Relaxed point defects in CdSn4Se5 (P3m1)

Each is one defect in a periodic cell, named by the atoms that it adds and removes. Nearby atoms may have rearranged, and its site needn't be the most stable one. Unless it was free, the lattice is the bulk crystal's, which may come from another functional.

One Se vacancy (Cd7Se34Sn28, charge +2), relaxed in r2SCAN+rVV10:
69
Lattice="-8.4429 7.3118 0 -10.5536 -3.6559 0 -2.1107 3.6559 18.0537" pbc="T T T"
Se -6.355 3.656 0.038
Se -4.062 0.054 0.116
Se -10.607 3.469 0.164
Se -14.935 3.814 0.175
Sn -1.999 1.278 1.445
Sn -8.58 -2.349 1.497
Sn -10.576 1.077 1.489
Sn -14.818 1.225 1.501
Sn -6.327 1.238 1.478
Sn -8.44 4.85 1.509
Sn -12.669 4.879 1.576
Se -6.303 -1.188 3.621
Se -16.917 2.419 3.585
Se -8.409 2.414 3.584
Se -12.721 2.462 3.602
Se -4.236 2.496 3.586
Se -10.557 6.05 3.617
Sn -12.725 0.024 5.06
Sn -8.406 0.029 5.089
Sn -4.181 -0.008 5.102
Sn -10.565 3.626 5.102
Sn -14.791 3.685 5.109
Sn -6.332 3.661 5.095
Sn -8.434 7.241 5.083
Se -14.53 1.084 6.948
Se -6.578 1.05 6.983
Se -8.457 5.153 6.97
Se -12.669 4.879 7.125
Se -10.535 1.229 7.197
Se -2.153 1.24 7.227
Se -16.892 4.85 7.215
Sn -8.456 2.386 8.64
Sn -10.547 -1.209 8.706
Sn -12.62 2.449 8.653
Sn -4.157 2.472 8.682
Sn -14.769 6.046 8.663
Sn -10.588 6.135 8.665
Sn -6.368 6.14 8.652
Se -8.341 7.264 10.646
Se -12.738 -0.046 10.658
Se -8.452 0.094 10.658
Se -14.791 3.642 10.724
Se -10.575 3.629 10.731
Se -12.628 7.325 10.71
Se -6.361 3.654 10.765
Sn -10.559 1.227 12.229
Sn -16.862 4.891 12.226
Sn -4.251 4.872 12.245
Sn -10.554 8.508 12.231
Sn -6.321 1.236 12.265
Sn -12.651 4.874 12.25
Sn -8.417 4.863 12.256
Se -12.654 2.419 14.334
Se -6.326 6.079 14.342
Se -8.392 2.428 14.386
Se -4.192 2.361 14.393
Se -18.954 6.078 14.365
Se -14.813 6.128 14.434
Se -10.566 6.098 14.367
Cd -12.635 -0.026 15.418
Cd -10.536 3.642 15.413
Cd -14.758 3.654 15.416
Cd -6.268 3.656 15.504
Cd -8.438 7.296 15.454
Cd -12.663 7.243 15.554
Cd -16.921 7.326 15.566
Se -14.828 3.677 18.046
Se -10.539 3.685 18.045
Se -10.55 10.919 18.048

One Se vacancy (Cd7Se34Sn28, charge -2), relaxed in r2SCAN+rVV10:
69
Lattice="-8.4429 7.3118 0 -10.5536 -3.6559 0 -2.1107 3.6559 18.0537" pbc="T T T"
Se -12.679 0.006 0.02
Se -8.445 0.021 0.014
Se -4.254 0.02 0.012
Se -10.577 3.677 0.012
Sn -8.408 -2.485 1.39
Sn -14.829 1.307 1.399
Sn -12.778 4.83 1.352
Sn -10.559 1.214 1.451
Sn -2.105 1.223 1.464
Sn -6.334 1.271 1.478
Sn -8.422 4.923 1.462
Se -10.565 -1.199 3.577
Se -6.342 -1.209 3.592
Se -16.891 2.429 3.568
Se -8.436 2.437 3.588
Se -4.219 2.445 3.587
Se -12.66 2.454 3.598
Se -10.585 6.085 3.586
Sn -12.652 0 5.094
Sn -8.433 0.005 5.091
Sn -4.22 -0.002 5.123
Sn -6.317 3.639 5.084
Sn -14.751 3.664 5.094
Sn -10.556 3.662 5.11
Sn -8.466 7.289 5.076
Se -6.325 1.206 7.149
Se -12.655 4.857 7.129
Se -14.763 1.225 7.212
Se -10.585 1.242 7.212
Se -2.092 1.181 7.199
Se -16.869 4.894 7.193
Se -8.431 4.934 7.186
Sn -10.529 -1.219 8.734
Sn -4.203 2.448 8.717
Sn -12.648 2.453 8.748
Sn -8.441 2.451 8.734
Sn -14.742 6.1 8.665
Sn -10.507 6.08 8.737
Sn -6.315 6.122 8.744
Se -12.73 0.019 10.719
Se -8.367 0.026 10.666
Se -6.289 3.646 10.739
Se -8.467 7.322 10.72
Se -10.441 3.497 10.816
Se -14.832 3.75 10.841
Se -12.538 7.34 10.882
Sn -10.409 1.098 12.317
Sn -14.748 1.258 12.265
Sn -6.247 1.272 12.307
Sn -8.429 4.812 12.334
Sn -16.926 4.984 12.329
Sn -10.455 8.56 12.294
Sn -12.622 4.901 12.408
Se -8.41 2.44 14.324
Se -14.662 5.956 14.296
Se -4.31 2.506 14.394
Se -10.53 6.081 14.373
Se -12.592 2.1 14.498
Se -6.543 6.383 14.507
Cd -17.436 6.923 14.917
Cd -14.695 3.511 15.421
Cd -10.564 3.596 15.415
Cd -6.403 3.859 15.42
Cd -12.676 7.338 15.425
Cd -8.688 8.035 15.373
Cd -10.186 10.377 15.377
Se -16.949 7.29 17.834
Se -12.681 0.021 18.048
Se -8.456 7.334 18.05

One Se vacancy (Cd7Se34Sn28, charge -1, atomic moments summing to 0.5 μB), relaxed in r2SCAN+rVV10:
69
Lattice="-8.4429 7.3118 0 -10.5536 -3.6559 0 -2.1107 3.6559 18.0537" pbc="T T T"
Se -12.688 0.007 0.02
Se -8.461 0.016 0.023
Se -4.255 0.013 0.008
Se -10.578 3.67 0.017
Sn -8.435 -2.485 1.398
Sn -2.109 1.219 1.434
Sn -14.845 1.268 1.399
Sn -6.35 1.262 1.444
Sn -12.734 4.851 1.395
Sn -8.419 4.914 1.426
Sn -10.568 1.22 1.465
Se -10.56 -1.212 3.573
Se -6.343 -1.199 3.572
Se -16.892 2.436 3.568
Se -12.673 2.444 3.59
Se -8.443 2.438 3.575
Se -4.209 2.434 3.569
Se -10.591 6.081 3.577
Sn -12.656 -0.014 5.076
Sn -8.435 0 5.067
Sn -4.22 -0.008 5.089
Sn -6.32 3.639 5.063
Sn -14.761 3.659 5.072
Sn -10.56 3.655 5.086
Sn -8.459 7.288 5.068
Se -12.651 4.865 7.14
Se -14.765 1.218 7.179
Se -10.578 1.222 7.211
Se -6.345 1.224 7.167
Se -2.1 1.192 7.195
Se -16.884 4.896 7.192
Se -8.422 4.913 7.161
Sn -10.532 -1.217 8.727
Sn -12.65 2.436 8.706
Sn -8.422 2.433 8.715
Sn -4.204 2.453 8.698
Sn -14.757 6.1 8.674
Sn -10.512 6.078 8.691
Sn -6.327 6.102 8.705
Se -12.72 0.028 10.741
Se -8.367 0.043 10.685
Se -8.443 7.268 10.74
Se -6.305 3.658 10.764
Se -10.529 3.539 10.864
Se -14.826 3.749 10.862
Se -12.544 7.333 10.868
Sn -10.466 1.149 12.3
Sn -14.756 1.24 12.292
Sn -6.262 1.258 12.308
Sn -8.416 4.843 12.333
Sn -16.891 4.925 12.303
Sn -10.467 8.554 12.281
Sn -12.616 4.912 12.42
Se -8.433 2.349 14.382
Se -4.206 2.494 14.417
Se -14.814 6.016 14.379
Se -10.509 6.141 14.404
Se -12.579 2.183 14.486
Se -6.513 6.307 14.478
Cd -17.412 6.967 15.162
Cd -12.206 -0.474 15.345
Cd -8.583 8.045 15.327
Cd -14.713 3.53 15.427
Cd -10.528 3.649 15.431
Cd -6.375 3.767 15.411
Cd -12.715 7.317 15.429
Se -16.927 7.296 17.915
Se -12.672 0.01 18.005
Se -8.471 7.338 17.994

One Cd vacancy (Cd6Se35Sn28, charge -2), relaxed in r2SCAN+rVV10:
69
Lattice="-8.4429 7.3118 0 -10.5536 -3.6559 0 -2.1107 3.6559 18.0537" pbc="T T T"
Se -12.72 -0.009 0.02
Se -4.241 0.03 0.037
Se -8.472 0.051 0.027
Se -18.98 3.655 0.028
Se -14.814 3.665 0.031
Se -10.558 3.657 0.02
Sn -8.45 -2.394 1.471
Sn -14.887 1.173 1.486
Sn -10.605 1.234 1.471
Sn -2.11 1.21 1.473
Sn -6.357 1.348 1.497
Sn -8.357 4.827 1.488
Sn -12.678 4.883 1.468
Se -10.559 -1.219 3.592
Se -6.334 -1.242 3.61
Se -16.909 2.437 3.589
Se -8.445 2.428 3.574
Se -4.232 2.448 3.578
Se -12.652 2.46 3.591
Se -10.601 6.113 3.613
Sn -12.651 0.014 5.102
Sn -8.428 -0.029 5.104
Sn -4.226 -0.008 5.121
Sn -14.77 3.644 5.112
Sn -6.338 3.648 5.118
Sn -10.569 3.657 5.101
Sn -8.464 7.309 5.113
Se -2.116 1.25 7.142
Se -16.855 4.861 7.124
Se -8.449 4.869 7.148
Se -14.772 1.204 7.158
Se -10.58 1.235 7.168
Se -6.36 1.225 7.181
Se -12.661 4.868 7.154
Sn -10.58 -1.195 8.697
Sn -12.656 2.444 8.745
Sn -4.198 2.444 8.705
Sn -8.447 2.458 8.703
Sn -14.78 6.074 8.696
Sn -10.538 6.067 8.703
Sn -6.289 6.108 8.697
Se -12.589 -0.055 10.661
Se -8.419 -0.021 10.736
Se -14.836 3.635 10.7
Se -6.349 3.648 10.724
Se -10.565 3.73 10.683
Se -12.661 7.331 10.73
Se -8.44 7.315 10.716
Sn -6.32 1.223 12.233
Sn -10.556 1.07 12.332
Sn -16.878 4.841 12.261
Sn -12.528 4.933 12.338
Sn -8.472 4.904 12.26
Sn -4.331 4.951 12.333
Sn -10.513 8.543 12.251
Se -6.281 6.036 14.205
Se -18.978 6.118 14.219
Se -10.541 6.078 14.225
Se -12.648 2.43 14.382
Se -4.186 2.413 14.389
Se -8.422 2.457 14.385
Se -14.789 6.09 14.399
Cd -14.819 3.613 15.438
Cd -10.539 3.71 15.448
Cd -12.604 7.254 15.439
Cd -12.591 -0.044 15.451
Cd -6.293 3.68 15.46
Cd -16.93 7.301 15.453
Se -8.467 7.323 18.015

One Sn vacancy (Cd7Se35Sn27, charge -2), relaxed in r2SCAN+rVV10:
69
Lattice="-8.4429 7.3118 0 -10.5536 -3.6559 0 -2.1107 3.6559 18.0537" pbc="T T T"
Se -12.688 0.015 0.044
Se -8.459 0.012 0.034
Se -14.795 3.664 0.04
Se -6.348 3.673 0.036
Se -4.249 0.01 0.056
Se -0.03 0.024 0.053
Se -10.566 3.671 0.059
Sn -8.453 -2.425 1.5
Sn -14.796 1.23 1.508
Sn -10.567 1.232 1.51
Sn -6.348 1.234 1.502
Sn -2.135 1.24 1.512
Sn -12.685 4.88 1.52
Sn -8.454 4.891 1.511
Se -10.567 -1.194 3.584
Se -6.323 -1.222 3.566
Se -16.899 2.439 3.569
Se -12.657 2.439 3.576
Se -4.24 2.441 3.596
Se -8.47 2.453 3.595
Se -10.562 6.089 3.586
Sn -12.651 -0.007 5.115
Sn -8.464 0.01 5.123
Sn -4.23 -0.02 5.114
Sn -14.756 3.656 5.1
Sn -10.554 3.653 5.142
Sn -6.342 3.661 5.116
Sn -8.442 7.288 5.11
Se -10.507 1.174 7.102
Se -6.323 1.215 7.147
Se -2.104 1.244 7.143
Se -16.884 4.882 7.135
Se -12.726 4.872 7.127
Se -8.438 4.927 7.118
Se -14.813 1.228 7.16
Sn -10.507 -1.204 8.697
Sn -8.448 2.357 8.744
Sn -4.207 2.444 8.662
Sn -12.727 2.486 8.732
Sn -14.773 6.076 8.692
Sn -10.471 6.128 8.734
Sn -6.355 6.128 8.701
Se -8.441 0.064 10.649
Se -14.704 3.605 10.639
Se -12.651 -0.002 10.716
Se -10.549 3.664 10.724
Se -6.334 3.673 10.716
Se -12.684 7.313 10.711
Se -8.499 7.29 10.659
Sn -10.477 1.176 12.192
Sn -6.38 1.194 12.199
Sn -14.767 1.281 12.196
Sn -12.727 4.837 12.189
Sn -8.432 4.964 12.196
Sn -10.501 8.504 12.195
Se -18.988 6.09 14.342
Se -14.776 6.077 14.336
Se -6.319 6.103 14.349
Se -12.663 2.435 14.384
Se -8.414 2.418 14.391
Se -4.213 2.419 14.399
Se -10.543 6.096 14.387
Cd -10.534 3.643 15.444
Cd -14.784 3.664 15.445
Cd -16.875 7.264 15.437
Cd -8.407 7.323 15.434
Cd -12.632 -0.031 15.458
Cd -6.304 3.692 15.458
Cd -12.699 7.281 15.466

One interstitial Se atom (Cd7Se36Sn28, charge -2), relaxed in r2SCAN+rVV10:
71
Lattice="-8.4429 7.3118 0 -10.5536 -3.6559 0 -2.1107 3.6559 18.0537" pbc="T T T"
Se -8.35 7.227 0.046
Se -8.447 -0.014 0.113
Se -4.192 0.153 0.062
Se -10.696 3.639 0.05
Se -12.319 -0.208 0.171
Se -6.719 3.468 0.155
Se -14.77 4.065 0.168
Sn -14.784 1.212 1.053
Sn -8.451 -2.394 1.608
Sn -10.512 1.212 1.602
Sn -6.381 1.204 1.608
Sn -1.976 1.164 1.577
Sn -8.568 4.815 1.576
Sn -12.674 5.035 1.569
Se -16.908 2.401 3.579
Se -4.192 2.448 3.555
Se -12.68 2.461 3.564
Se -10.58 -1.181 3.69
Se -6.359 -1.249 3.682
Se -8.407 2.442 3.67
Se -10.571 6.102 3.775
Sn -12.694 0.033 5.09
Sn -14.792 3.608 5.092
Sn -10.601 3.639 5.134
Sn -6.285 3.654 5.081
Sn -8.434 -0.007 5.181
Sn -4.217 0.052 5.159
Sn -8.405 7.289 5.16
Se -2.111 1.23 7.147
Se -16.859 4.878 7.131
Se -12.658 4.868 7.145
Se -14.787 1.215 7.179
Se -10.575 1.219 7.192
Se -6.345 1.219 7.177
Se -8.438 4.872 7.172
Sn -10.554 -1.222 8.671
Sn -4.215 2.441 8.668
Sn -12.642 2.46 8.707
Sn -8.464 2.465 8.71
Sn -14.775 6.103 8.667
Sn -10.546 6.073 8.679
Sn -6.304 6.081 8.684
Se -12.609 -0.058 10.632
Se -10.551 3.656 10.572
Se -6.322 3.711 10.641
Se -8.446 -0.032 10.748
Se -12.706 7.298 10.671
Se -14.798 3.685 10.756
Se -8.421 7.314 10.758
Sn -10.592 1.183 12.191
Sn -6.283 1.154 12.248
Sn -12.656 4.912 12.2
Sn -8.395 4.858 12.202
Sn -4.281 4.869 12.221
Sn -10.519 8.576 12.229
Sn -16.882 4.89 12.269
Se -6.306 5.855 14.085
Se -19.152 6.204 14.087
Se -14.591 6.208 14.089
Se -8.467 2.387 14.39
Se -4.208 2.442 14.38
Se -12.669 2.491 14.394
Se -10.483 6.072 14.391
Cd -14.786 3.641 15.432
Cd -8.414 7.309 15.429
Cd -12.686 0.044 15.491
Cd -10.537 3.638 15.542
Cd -6.349 3.575 15.51
Cd -16.885 7.289 15.451
Cd -12.58 7.314 15.495
Se -16.874 4.855 16.427

One interstitial Sn atom (Cd7Se35Sn29, charge +4), relaxed in r2SCAN+rVV10:
71
Lattice="-8.4429 7.3118 0 -10.5536 -3.6559 0 -2.1107 3.6559 18.0537" pbc="T T T"
Se -12.679 -0.066 0.041
Se -14.911 3.659 0.007
Se -10.534 3.662 0.025
Se -8.456 0.032 0.105
Se -4.233 0.02 0.111
Se -6.356 3.668 0.111
Se -8.486 7.324 0.132
Sn -6.344 1.237 1.534
Sn -8.586 -2.344 1.596
Sn -2.143 1.108 1.638
Sn -8.348 4.949 1.623
Sn -14.933 1.127 1.732
Sn -10.402 1.187 1.717
Sn -12.731 5.068 1.723
Se -10.519 -1.239 3.513
Se -16.94 2.416 3.521
Se -10.596 6.138 3.489
Se -6.323 -1.233 3.592
Se -12.665 2.445 3.611
Se -8.466 2.428 3.588
Se -4.222 2.47 3.573
Sn -12.695 0.025 5.098
Sn -10.564 3.618 5.112
Sn -6.349 3.647 5.137
Sn -14.743 3.661 5.119
Sn -8.425 0.013 5.155
Sn -4.246 -0.002 5.153
Sn -8.452 7.331 5.16
Se -14.75 1.203 7.072
Se -10.53 1.25 7.079
Se -6.351 1.231 7.096
Se -2.107 1.21 7.096
Se -16.914 4.846 7.094
Se -12.668 4.887 7.084
Se -8.426 4.899 7.079
Sn -10.529 -1.206 8.64
Sn -12.65 2.437 8.638
Sn -8.432 2.444 8.634
Sn -4.198 2.447 8.648
Sn -10.549 6.113 8.608
Sn -6.311 6.095 8.61
Sn -14.77 6.1 8.66
Se -8.434 0 10.631
Se -14.765 3.646 10.636
Se -12.654 7.302 10.614
Se -12.664 0.001 10.651
Se -6.301 3.592 10.701
Se -10.593 3.677 10.697
Se -8.393 7.344 10.676
Sn -16.867 4.861 12.142
Sn -12.645 4.883 12.145
Sn -10.552 1.214 12.158
Sn -6.315 1.229 12.158
Sn -8.42 4.876 12.191
Sn -4.194 4.863 12.175
Sn -10.535 8.539 12.155
Se -12.541 2.382 14.323
Se -8.426 2.507 14.326
Se -4.192 2.493 14.335
Se -19.064 6.013 14.309
Se -6.363 6.015 14.33
Se -10.435 6.05 14.304
Se -14.746 6.053 14.672
Cd -17.145 7.441 15.337
Cd -14.731 3.311 15.389
Cd -12.374 7.421 15.374
Cd -12.634 -0.015 15.521
Cd -6.306 3.595 15.517
Cd -10.536 3.678 15.514
Cd -8.372 7.291 15.519
Sn -14.829 6.097 17.294

One interstitial Sn atom (Cd7Se35Sn29, charge +2), loosely relaxed in r2SCAN+rVV10:
71
Lattice="-8.4429 7.3118 0 -10.5536 -3.6559 0 -2.1107 3.6559 18.0537" pbc="T T T"
Se -8.454 -0.003 0.047
Se -4.208 0.063 0.015
Se -10.62 3.699 0.027
Se -8.45 7.305 0.009
Sn -8.497 -2.407 1.474
Sn -6.345 1.213 1.464
Sn -2.082 1.236 1.46
Sn -10.516 1.284 1.479
Sn -8.518 4.896 1.475
Sn -12.698 4.959 1.46
Sn -14.789 1.237 2.264
Se -10.556 -1.2 3.59
Se -6.348 -1.221 3.605
Se -16.845 2.391 3.57
Se -12.744 2.421 3.581
Se -8.434 2.445 3.589
Se -4.229 2.529 3.561
Se -10.574 6.11 3.607
Sn -4.252 -0.12 5.147
Sn -8.439 0.011 5.092
Sn -8.535 7.4 5.137
Sn -12.601 -0.001 5.172
Sn -6.373 3.626 5.173
Sn -14.799 3.723 5.184
Sn -10.438 3.7 5.152
Se -12.66 4.92 7.047
Se -14.769 1.211 7.135
Se -10.573 1.229 7.113
Se -6.32 1.228 7.13
Se -2.055 1.198 7.066
Se -16.896 4.871 7.131
Se -8.493 4.852 7.08
Sn -12.651 2.43 8.619
Sn -8.446 2.428 8.647
Sn -4.215 2.445 8.626
Sn -10.536 6.103 8.634
Sn -10.519 -1.216 8.662
Sn -14.776 6.116 8.663
Sn -6.307 6.122 8.651
Se -12.663 0.02 10.649
Se -8.395 -0.031 10.638
Se -14.817 3.614 10.619
Se -6.318 3.623 10.644
Se -8.458 7.325 10.628
Se -10.537 3.661 10.653
Se -12.663 7.303 10.658
Sn -10.537 1.217 12.159
Sn -6.295 1.203 12.183
Sn -16.873 4.854 12.171
Sn -12.662 4.883 12.153
Sn -8.425 4.859 12.157
Sn -4.232 4.86 12.186
Sn -10.531 8.559 12.177
Se -12.52 2.331 14.227
Se -10.677 6.014 14.235
Se -4.202 2.416 14.323
Se -8.417 2.537 14.258
Se -18.987 6.037 14.296
Se -14.757 6.041 14.317
Se -6.297 6.073 14.33
Cd -14.595 3.528 15.288
Cd -8.563 7.178 15.273
Cd -16.869 7.421 15.258
Cd -12.632 -0.064 15.434
Cd -6.284 3.641 15.441
Cd -12.691 7.306 15.448
Cd -10.535 3.631 15.474
Sn -16.913 4.879 17.319
Se -14.486 3.549 17.947
Se -8.768 7.173 17.944
Se -16.914 7.639 17.937

Se in place of one Sn atom (Cd7Se36Sn27, charge +2), relaxed in r2SCAN+rVV10:
70
Lattice="-8.4429 7.3118 0 -10.5536 -3.6559 0 -2.1107 3.6559 18.0537" pbc="T T T"
Se -10.626 -3.585 0.048
Se -4.265 0.021 0.033
Se -10.643 3.732 0.006
Se -6.313 3.66 0.014
Se -8.459 -0.079 0.12
Se -12.717 0.011 0.138
Se -14.762 3.731 0.1
Sn -8.493 4.857 1.352
Sn -6.347 1.208 1.526
Sn -2.168 1.223 1.541
Sn -14.836 1.253 1.465
Sn -12.636 4.923 1.463
Sn -8.528 -2.445 1.562
Sn -10.54 1.176 1.597
Se -10.647 -1.03 3.435
Se -10.428 6.021 3.524
Se -6.376 -1.182 3.641
Se -8.457 2.449 3.59
Se -12.678 2.5 3.649
Se -4.258 2.452 3.632
Se -6.472 5.932 3.583
Se -8.424 6.914 4.569
Sn -8.526 -0.07 5.069
Sn -12.682 0.027 5.075
Sn -10.534 3.574 5.148
Sn -4.278 0.036 5.194
Sn -6.377 3.527 5.164
Sn -14.729 3.706 5.211
Se -14.767 1.227 7.144
Se -6.3 1.199 7.088
Se -2.086 1.227 7.124
Se -10.566 1.278 7.142
Se -12.719 4.845 7.123
Se -16.913 4.873 7.124
Se -8.42 4.808 7.183
Sn -10.492 6.13 8.648
Sn -10.537 -1.23 8.65
Sn -12.668 2.418 8.705
Sn -4.145 2.419 8.677
Sn -8.446 2.461 8.689
Sn -14.822 6.049 8.652
Sn -6.315 6.082 8.652
Se -12.656 -0.004 10.727
Se -8.418 0.003 10.743
Se -14.777 3.701 10.718
Se -10.526 3.662 10.712
Se -6.33 3.688 10.741
Se -12.627 7.314 10.711
Se -8.446 7.328 10.672
Sn -14.76 1.242 12.235
Sn -10.516 1.23 12.239
Sn -6.291 1.234 12.212
Sn -16.859 4.898 12.239
Sn -12.632 4.885 12.245
Sn -8.419 4.894 12.236
Sn -10.529 8.539 12.232
Se -4.197 2.456 14.332
Se -8.435 2.438 14.371
Se -12.656 2.461 14.402
Se -18.97 6.115 14.41
Se -14.77 6.082 14.378
Se -10.546 6.071 14.405
Se -6.294 6.089 14.375
Cd -6.311 3.646 15.448
Cd -12.653 7.335 15.435
Cd -8.42 7.305 15.428
Cd -12.653 0.01 15.46
Cd -10.535 3.637 15.516
Cd -14.769 3.658 15.521
Cd -16.847 7.324 15.498

Se in place of one Sn atom (Cd7Se36Sn27, charge +1, atomic moments summing to 0.7 μB), relaxed in r2SCAN+rVV10:
70
Lattice="-8.4429 7.3118 0 -10.5536 -3.6559 0 -2.1107 3.6559 18.0537" pbc="T T T"
Se -4.251 0.033 0.047
Se -6.3 3.661 0.021
Se -10.606 -3.581 0.055
Se -12.738 0.044 0.138
Se -8.47 -0.018 0.114
Se -14.768 3.736 0.102
Sn -12.625 4.927 1.445
Sn -8.485 4.866 1.355
Sn -6.343 1.22 1.526
Sn -14.837 1.272 1.477
Sn -8.526 -2.395 1.571
Sn -10.562 1.229 1.615
Sn -2.138 1.253 1.554
Se -10.608 -0.979 3.411
Se -17.022 2.316 3.542
Se -10.458 5.995 3.49
Se -6.357 -1.188 3.629
Se -8.446 2.447 3.591
Se -12.67 2.493 3.641
Se -4.258 2.46 3.632
Se -8.45 6.876 4.591
Sn -12.649 0.022 5.068
Sn -8.515 -0.039 5.059
Sn -10.523 3.589 5.139
Sn -4.268 0.049 5.172
Sn -6.363 3.572 5.162
Sn -14.746 3.7 5.188
Se -14.768 1.215 7.145
Se -6.283 1.183 7.08
Se -2.077 1.198 7.121
Se -16.913 4.846 7.117
Se -12.736 4.838 7.113
Se -10.564 1.249 7.151
Se -8.441 4.794 7.242
Sn -10.536 -1.246 8.637
Sn -14.828 6.044 8.645
Sn -12.667 2.413 8.683
Sn -8.441 2.447 8.699
Sn -4.147 2.398 8.652
Sn -10.511 6.11 8.661
Sn -6.315 6.078 8.663
Se -12.657 -0.009 10.725
Se -10.524 3.639 10.715
Se -14.775 3.681 10.725
Se -6.326 3.666 10.741
Se -12.651 7.313 10.728
Se -8.459 7.308 10.684
Se -8.441 -0.016 10.76
Sn -10.527 1.213 12.245
Sn -6.312 1.224 12.22
Sn -16.866 4.885 12.24
Sn -12.641 4.875 12.231
Sn -8.422 4.88 12.229
Sn -4.207 4.883 12.234
Sn -10.543 8.533 12.225
Se -4.197 2.461 14.335
Se -8.438 2.437 14.391
Se -12.66 2.463 14.414
Se -18.966 6.106 14.417
Se -14.768 6.074 14.376
Se -10.542 6.074 14.394
Se -6.297 6.083 14.382
Cd -12.65 7.335 15.42
Cd -8.419 7.298 15.439
Cd -12.649 0.009 15.472
Cd -10.539 3.645 15.523
Cd -6.312 3.642 15.467
Cd -14.773 3.657 15.532
Cd -16.842 7.32 15.507
Se -12.738 7.418 18.034

Cd in place of one Se atom (Cd8Se34Sn28, charge +2), relaxed in r2SCAN+rVV10:
70
Lattice="-8.4429 7.3118 0 -10.5536 -3.6559 0 -2.1107 3.6559 18.0537" pbc="T T T"
Se -8.433 0.021 0.001
Se -6.354 3.671 0.034
Se -4.13 0.049 0.078
Se -10.591 3.573 0.093
Se -14.821 3.762 0.095
Sn -10.58 1.151 1.446
Sn -2.025 1.265 1.396
Sn -8.487 -2.394 1.452
Sn -14.798 1.218 1.5
Sn -6.343 1.258 1.489
Sn -8.429 4.873 1.513
Sn -12.648 4.894 1.558
Cd -10.553 -1.218 3.517
Se -6.346 -1.176 3.623
Se -16.922 2.444 3.599
Se -12.721 2.439 3.584
Se -8.452 2.395 3.579
Se -4.227 2.483 3.583
Se -10.54 6.083 3.613
Sn -4.17 -0.004 5.095
Sn -10.584 3.614 5.091
Sn -14.815 3.71 5.103
Sn -6.34 3.661 5.075
Sn -12.839 0.1 5.15
Sn -8.311 0.091 5.191
Sn -8.451 7.167 5.189
Se -14.714 1.154 7.057
Se -10.557 1.223 7.148
Se -6.4 1.177 7.119
Se -16.898 4.85 7.149
Se -12.669 4.876 7.131
Se -8.45 4.964 7.061
Se -2.149 1.225 7.182
Sn -10.553 -1.21 8.669
Sn -8.464 2.435 8.681
Sn -4.208 2.437 8.688
Sn -12.625 2.461 8.681
Sn -14.757 6.052 8.689
Sn -10.592 6.121 8.686
Sn -6.333 6.131 8.676
Se -12.672 -0.015 10.695
Se -8.445 0.027 10.671
Se -14.781 3.635 10.708
Se -10.575 3.639 10.698
Se -6.362 3.652 10.699
Se -12.663 7.311 10.69
Se -8.411 7.292 10.675
Sn -10.548 1.216 12.222
Sn -6.336 1.226 12.221
Sn -16.875 4.881 12.219
Sn -12.653 4.874 12.229
Sn -8.427 4.872 12.222
Sn -4.225 4.859 12.219
Sn -10.546 8.521 12.219
Se -12.649 2.417 14.325
Se -18.952 6.071 14.342
Se -6.33 6.07 14.324
Se -8.398 2.432 14.371
Se -4.203 2.393 14.365
Se -14.785 6.111 14.366
Se -10.559 6.092 14.354
Cd -12.635 -0.035 15.406
Cd -10.533 3.641 15.417
Cd -14.767 3.65 15.389
Cd -8.433 7.288 15.449
Cd -6.284 3.651 15.48
Cd -16.887 7.318 15.498
Cd -12.663 7.273 15.498
Se -14.819 3.678 18.028
Se -10.54 10.931 18.042

Cd in place of one Se atom (Cd8Se34Sn28, charge -2), relaxed in r2SCAN+rVV10:
70
Lattice="-8.4429 7.3118 0 -10.5536 -3.6559 0 -2.1107 3.6559 18.0537" pbc="T T T"
Se -8.441 0.011 0.004
Se -4.24 0.05 0.025
Se -14.753 3.694 0.08
Se -6.35 3.646 0.199
Se -8.472 7.331 0.179
Sn -10.56 1.231 1.413
Sn -8.417 -2.408 1.528
Sn -6.346 1.191 1.538
Sn -14.741 1.257 1.521
Sn -2.153 1.268 1.514
Sn -12.639 4.902 1.499
Sn -8.46 4.89 1.597
Se -10.58 -1.178 3.587
Se -6.305 -1.233 3.603
Se -16.874 2.43 3.571
Se -8.454 2.413 3.607
Se -4.247 2.447 3.628
Se -12.659 2.474 3.578
Se -10.567 6.118 3.616
Sn -12.659 0.01 5.113
Sn -8.446 -0.013 5.122
Sn -4.212 -0.007 5.131
Sn -10.544 3.648 5.112
Sn -6.336 3.641 5.117
Sn -14.753 3.652 5.093
Sn -8.437 7.326 5.096
Se -10.511 1.245 7.119
Se -6.322 1.213 7.139
Se -2.1 1.237 7.121
Se -16.912 4.86 7.126
Se -14.79 1.207 7.154
Se -12.653 4.853 7.152
Se -8.463 4.922 7.162
Sn -10.518 -1.215 8.607
Sn -4.219 2.429 8.678
Sn -12.667 2.462 8.724
Sn -8.431 2.477 8.673
Sn -14.707 6.1 8.722
Sn -10.563 6.086 8.716
Sn -6.31 6.106 8.672
Se -8.403 0.025 10.628
Se -8.422 7.288 10.587
Se -12.717 0.029 10.679
Se -14.678 3.62 10.668
Se -6.302 3.642 10.73
Se -10.491 3.653 10.66
Se -12.727 7.279 10.68
Sn -16.987 4.929 12.118
Sn -10.471 1.137 12.16
Sn -6.287 1.231 12.233
Sn -12.655 4.916 12.233
Sn -10.311 8.587 12.186
Sn -14.688 1.203 12.272
Sn -8.404 4.866 12.298
Cd -18.869 6.149 13.91
Se -8.368 2.516 14.31
Se -14.729 5.96 14.301
Se -4.306 2.491 14.401
Se -10.592 6.012 14.366
Se -12.636 2.038 14.541
Se -6.622 6.392 14.534
Cd -14.731 3.497 15.368
Cd -10.599 3.534 15.397
Cd -6.366 3.889 15.427
Cd -16.969 7.289 15.447
Cd -12.726 7.295 15.391
Cd -8.888 7.697 15.675
Cd -10.385 10.336 15.679
Se -14.78 3.668 18.04
Se -12.658 7.345 18.047
